Relaxed structures: Ca2Zn2P3

In Ca2Zn2P3, one P atom in 12 (next to 3 Ca and 4 Zn) was replaced by O, As or Se. All runs used one cell of 28 atoms, in which the atoms and the lattice relaxed.

Ca2Zn2P3 (P-1), relaxed in r2SCAN:
{"group": "P-1", "cell": {"a": 4.039, "b": 7.859, "c": 9.322, "alpha": 80.97, "beta": 77.49, "gamma": 75.13}, "sites": [["Ca", "2i", 0.1106, 0.2349, 0.5443], ["Ca", "2i", 0.2314, 0.37, 0.1671], ["P", "2i", 0.1158, 0.7311, 0.0373], ["P", "2i", 0.3463, 0.0047, 0.3024], ["P", "2i", 0.4253, 0.5297, 0.6186], ["Zn", "2i", 0.0906, 0.9736, 0.8455], ["Zn", "2i", 0.4581, 0.2701, 0.8137]]}

Ca2Zn2P3 (P-1), relaxed in PBEsol:
{"group": "P-1", "cell": {"a": 4.007, "b": 7.767, "c": 9.216, "alpha": 92.32, "beta": 102.55, "gamma": 104.93}, "sites": [["Ca", "2i", 0.3446, 0.2362, 0.4534], ["Ca", "2i", 0.3987, 0.6305, 0.1671], ["P", "2i", 0.0429, 0.4672, 0.6192], ["P", "2i", 0.1536, 0.2702, 0.0368], ["P", "2i", 0.3504, 0.005, 0.6955], ["Zn", "2i", 0.0644, 0.9743, 0.1549], ["Zn", "2i", 0.2701, 0.7271, 0.8134]]}

Ca2Zn2P3 (P-1), relaxed in r2SCAN+D4:
{"group": "P-1", "cell": {"a": 4.025, "b": 7.827, "c": 9.286, "alpha": 81.03, "beta": 77.49, "gamma": 75.12}, "sites": [["Ca", "2i", 0.1104, 0.235, 0.5445], ["Ca", "2i", 0.2314, 0.37, 0.1672], ["P", "2i", 0.116, 0.7308, 0.0371], ["P", "2i", 0.346, 0.0048, 0.303], ["P", "2i", 0.4249, 0.5301, 0.6188], ["Zn", "2i", 0.0907, 0.9736, 0.8453], ["Zn", "2i", 0.4579, 0.2705, 0.8137]]}

O substituting for P (next to 3 Ca and 4 Zn) in Ca2Zn2P3 (P-1), 1 in 12, spin-polarized, relaxed in r2SCAN:
28
Lattice="7.5379 -2.0106 0.1246 0.0004 -8.041 0.002 -1.0605 2.0125 -9.1163" pbc="T T T"
P 4.619 -4.018 -8.71
P 4.488 0.013 -8.669
O 1.435 -2.033 -8.638
Zn -0.435 -2.032 -7.812
Zn -0.682 -6.018 -7.684
Ca 1.952 -3.942 -7.577
Ca 1.905 -0.094 -7.61
Zn 4.689 -2.023 -7.352
Zn 4.671 -6.006 -7.337
P -0.682 -3.999 -6.389
P -0.698 -0.025 -6.419
P 2.901 -6.026 -5.586
P 2.925 -2.01 -5.548
Ca 5.16 -8.033 -4.903
Ca 5.169 -4.024 -4.859
Ca 1.228 0.002 -4.28
Ca 1.275 -4.013 -4.157
P 3.542 -6.03 -3.404
P 3.55 -2.019 -3.373
P 7.146 -8.044 -2.674
P 7.095 -3.994 -2.658
Zn 1.749 -6.193 -1.82
Zn 1.717 -1.853 -1.823
Ca 4.545 -8.039 -1.438
Zn 7.134 -6.003 -1.415
Zn 7.102 -2.018 -1.313
Ca 4.162 -4.022 -1.206
P 1.965 -8.039 -0.319

O substituting for P (next to 3 Ca and 4 Zn) in Ca2Zn2P3 (P-1), 1 in 12, spin-polarized, relaxed in PBEsol:
28
Lattice="7.4487 -1.9904 0.1024 -0.0015 -7.9671 0.0027 -1.0224 1.9947 -9.0086" pbc="T T T"
P 4.589 -3.98 -8.623
O 1.443 -2.016 -8.585
P 4.454 0.016 -8.587
Zn -0.432 -2.011 -7.743
Zn -0.661 -5.965 -7.584
Ca 1.945 -3.906 -7.503
Ca 1.899 -0.094 -7.528
Zn 4.616 -5.952 -7.259
Zn 4.635 -2 -7.272
P -0.651 -3.955 -6.299
P -0.666 -0.032 -6.323
P 2.857 -5.971 -5.534
P 2.884 -1.995 -5.503
Ca 5.105 -7.956 -4.876
Ca 5.108 -3.985 -4.845
Ca 1.24 0 -4.2
Ca 1.274 -3.973 -4.103
P 3.526 -5.969 -3.367
P 3.531 -1.995 -3.339
P 7.058 -7.97 -2.684
P 6.999 -3.955 -2.66
Zn 1.739 -6.098 -1.776
Zn 1.703 -1.868 -1.783
Ca 4.497 -7.962 -1.434
Zn 7.095 -5.951 -1.405
Zn 7.045 -1.992 -1.315
Ca 4.146 -3.984 -1.217
P 1.95 -7.965 -0.307

O substituting for P (next to 3 Ca and 4 Zn) in Ca2Zn2P3 (P-1), 1 in 12, spin-polarized, relaxed in r2SCAN+D4:
28
Lattice="7.5087 -2.0022 0.1189 0 -8.0088 0.0025 -1.05 2.005 -9.0725" pbc="T T T"
P 4.605 -4.002 -8.676
O 1.439 -2.024 -8.611
P 4.476 0.014 -8.633
Zn -0.428 -2.022 -7.78
Zn -0.673 -5.994 -7.645
Ca 1.904 -0.09 -7.573
Ca 1.951 -3.928 -7.544
Zn 4.654 -5.979 -7.306
Zn 4.673 -2.016 -7.321
P -0.674 -3.979 -6.356
P -0.689 -0.027 -6.383
P 2.886 -6.002 -5.56
P 2.913 -2.004 -5.526
Ca 5.139 -8 -4.886
Ca 5.149 -4.006 -4.845
Ca 1.229 -0.001 -4.248
Ca 1.268 -3.995 -4.137
P 3.532 -6.002 -3.388
P 3.538 -2.008 -3.357
P 7.112 -8.013 -2.676
P 7.057 -3.98 -2.652
Zn 1.738 -6.147 -1.803
Zn 1.704 -1.866 -1.805
Ca 4.53 -8.003 -1.435
Zn 7.141 -5.984 -1.397
Zn 7.078 -2.009 -1.314
Ca 4.162 -4.006 -1.211
P 1.956 -8.005 -0.318

As substituting for P (next to 3 Ca and 4 Zn) in Ca2Zn2P3 (P-1), 1 in 12, relaxed in r2SCAN:
28
Lattice="7.6112 -2.0248 0.0227 -0.0007 -8.1019 0.0003 -0.9479 2.0257 -9.075" pbc="T T T"
P 4.647 -4.053 -8.718
P 4.659 0.003 -8.721
Zn -0.609 -6.073 -7.674
Zn -0.64 -2.028 -7.634
Ca 2.03 -4.071 -7.527
Ca 2.035 0.022 -7.537
Zn 4.794 -6.079 -7.365
Zn 4.777 -2.022 -7.369
P -0.625 -4.058 -6.315
P -0.633 0.008 -6.329
P 3.001 -6.078 -5.598
P 2.987 -2.023 -5.606
Ca 5.308 -8.104 -4.92
Ca 5.302 -4.047 -4.919
Ca 1.341 0 -4.151
Ca 1.368 -4.051 -4.112
P 3.677 -6.08 -3.451
P 3.671 -2.02 -3.458
P 7.284 -8.106 -2.723
P 7.288 -4.047 -2.727
Zn 1.882 -6.124 -1.716
Zn 1.882 -1.977 -1.717
Ca 4.636 -8.105 -1.501
Ca 4.666 -4.047 -1.513
Zn 7.234 -6.078 -1.396
Zn 7.266 -2.023 -1.381
P 2.012 -8.101 -0.327
As 2.034 -4.051 -0.325

As substituting for P (next to 3 Ca and 4 Zn) in Ca2Zn2P3 (P-1), 1 in 12, relaxed in PBEsol:
28
Lattice="7.5205 -2.0079 0.0039 -0.0022 -8.0398 0.0001 -0.9143 2.0099 -8.9744" pbc="T T T"
P 4.599 -4.02 -8.64
P 4.614 0.003 -8.642
Zn -0.59 -6.025 -7.585
Zn -0.621 -2.013 -7.548
Ca 2.025 0.024 -7.459
Ca 2.02 -4.042 -7.449
Zn 4.735 -6.031 -7.296
Zn 4.715 -2.006 -7.3
P -0.599 -4.027 -6.224
P -0.608 0.008 -6.24
P 2.943 -2.01 -5.558
P 2.959 -6.034 -5.548
Ca 5.244 -8.041 -4.9
Ca 5.24 -4.014 -4.899
Ca 1.346 0 -4.09
Ca 1.374 -4.021 -4.049
P 3.665 -6.031 -3.416
P 3.658 -2.001 -3.425
P 7.201 -8.042 -2.731
P 7.206 -4.015 -2.735
Zn 1.884 -6.078 -1.704
Zn 1.885 -1.96 -1.705
Ca 4.587 -8.043 -1.495
Ca 4.619 -4.014 -1.509
Zn 7.151 -6.031 -1.404
Zn 7.189 -2.007 -1.386
P 1.998 -8.039 -0.322
As 2.02 -4.02 -0.322

As substituting for P (next to 3 Ca and 4 Zn) in Ca2Zn2P3 (P-1), 1 in 12, relaxed in r2SCAN+D4:
28
Lattice="7.5801 -2.0171 0.0191 -0.0018 -8.0751 0 -0.9397 2.0185 -9.0442" pbc="T T T"
P 4.628 -4.038 -8.692
P 4.641 0.003 -8.694
Zn -0.605 -6.052 -7.648
Zn -0.635 -2.022 -7.609
Ca 2.024 -4.058 -7.503
Ca 2.029 0.022 -7.513
Zn 4.773 -6.058 -7.344
Zn 4.756 -2.015 -7.348
P -0.621 -4.045 -6.288
P -0.628 0.008 -6.303
P 2.989 -6.06 -5.584
P 2.976 -2.019 -5.592
Ca 5.287 -8.076 -4.907
Ca 5.283 -4.033 -4.906
Ca 1.365 -4.038 -4.098
Ca 1.337 0 -4.137
P 3.666 -6.058 -3.438
P 3.66 -2.01 -3.445
P 7.256 -8.078 -2.723
P 7.26 -4.033 -2.727
Zn 1.878 -6.104 -1.71
Zn 1.879 -1.971 -1.711
Ca 4.618 -8.078 -1.498
Ca 4.648 -4.032 -1.51
Zn 7.205 -6.058 -1.395
Zn 7.238 -2.016 -1.38
P 2.005 -8.074 -0.326
As 2.027 -4.038 -0.324

Se substituting for P (next to 3 Ca and 4 Zn) in Ca2Zn2P3 (P-1), 1 in 12, relaxed in r2SCAN:
28
Lattice="7.5686 -2.0332 0.0307 -0.0013 -8.1376 -0.0016 -0.9531 2.0324 -9.1418" pbc="T T T"
P 4.644 -4.067 -8.772
P 4.631 -0.002 -8.763
Zn -0.627 -6.099 -7.722
Zn -0.724 -2.042 -7.626
Ca 2.056 0.035 -7.558
Ca 2.056 -4.105 -7.544
Zn 4.741 -6.114 -7.425
Zn 4.733 -2.023 -7.427
P -0.612 -4.079 -6.368
P -0.623 0.006 -6.385
P 2.978 -2.038 -5.662
P 2.994 -6.105 -5.643
Ca 5.262 -8.138 -4.946
Ca 5.247 -4.066 -4.929
Ca 1.376 -4.071 -4.159
Ca 1.334 -0.002 -4.235
P 3.679 -6.101 -3.424
P 3.652 -2.031 -3.444
P 7.266 -8.146 -2.726
P 7.262 -4.062 -2.728
Zn 1.899 -6.252 -1.78
Zn 1.888 -1.887 -1.776
Ca 4.587 -8.163 -1.503
Zn 7.05 -6.107 -1.516
Ca 4.622 -4.039 -1.519
Zn 7.228 -2.031 -1.368
P 2.001 -8.137 -0.311
Se 2.002 -4.07 -0.318

Se substituting for P (next to 3 Ca and 4 Zn) in Ca2Zn2P3 (P-1), 1 in 12, relaxed in PBEsol:
28
Lattice="7.4761 -2.0213 0.0017 -0.002 -8.0929 0.0002 -0.9061 2.0232 -9.0149" pbc="T T T"
P 4.602 -4.043 -8.676
P 4.593 0 -8.666
Zn -0.589 -6.063 -7.608
Zn -0.678 -2.029 -7.519
Ca 2.054 0.033 -7.463
Ca 2.053 -4.077 -7.449
Zn 4.697 -6.077 -7.344
Zn 4.689 -2.013 -7.349
P -0.575 -4.054 -6.26
P -0.586 0.008 -6.281
P 2.958 -6.068 -5.569
P 2.944 -2.026 -5.591
Ca 5.206 -8.094 -4.924
Ca 5.192 -4.041 -4.907
Ca 1.348 -0.001 -4.156
Ca 1.384 -4.046 -4.078
P 3.67 -6.069 -3.398
P 3.643 -2.018 -3.417
P 7.18 -8.104 -2.733
P 7.178 -4.035 -2.735
Zn 1.896 -6.213 -1.752
Zn 1.887 -1.878 -1.749
Ca 4.541 -8.117 -1.498
Zn 6.972 -6.072 -1.527
Ca 4.577 -4.017 -1.517
Zn 7.147 -2.019 -1.382
P 1.994 -8.091 -0.301
Se 1.976 -4.048 -0.331

Se substituting for P (next to 3 Ca and 4 Zn) in Ca2Zn2P3 (P-1), 1 in 12, relaxed in r2SCAN+D4:
28
Lattice="7.536 -2.0263 0.0254 -0.0013 -8.1101 -0.0012 -0.9425 2.0261 -9.1072" pbc="T T T"
P 4.627 -4.052 -8.746
P 4.613 -0.002 -8.738
Zn -0.619 -6.078 -7.69
Zn -0.715 -2.034 -7.596
Ca 2.052 -4.09 -7.516
Ca 2.052 0.035 -7.529
Zn 4.723 -6.093 -7.401
Zn 4.714 -2.016 -7.403
P -0.615 0.007 -6.355
P -0.603 -4.064 -6.338
P 2.982 -6.084 -5.625
P 2.965 -2.031 -5.644
Ca 5.242 -8.11 -4.933
Ca 5.228 -4.052 -4.917
Ca 1.333 -0.002 -4.217
Ca 1.374 -4.057 -4.142
P 3.67 -6.081 -3.412
P 3.643 -2.023 -3.433
P 7.235 -8.119 -2.726
P 7.231 -4.047 -2.729
Zn 1.895 -6.229 -1.771
Zn 1.883 -1.882 -1.768
Ca 4.568 -8.134 -1.503
Zn 7.022 -6.086 -1.517
Ca 4.602 -4.026 -1.52
Zn 7.197 -2.024 -1.37
P 1.996 -8.11 -0.307
Se 1.993 -4.056 -0.316
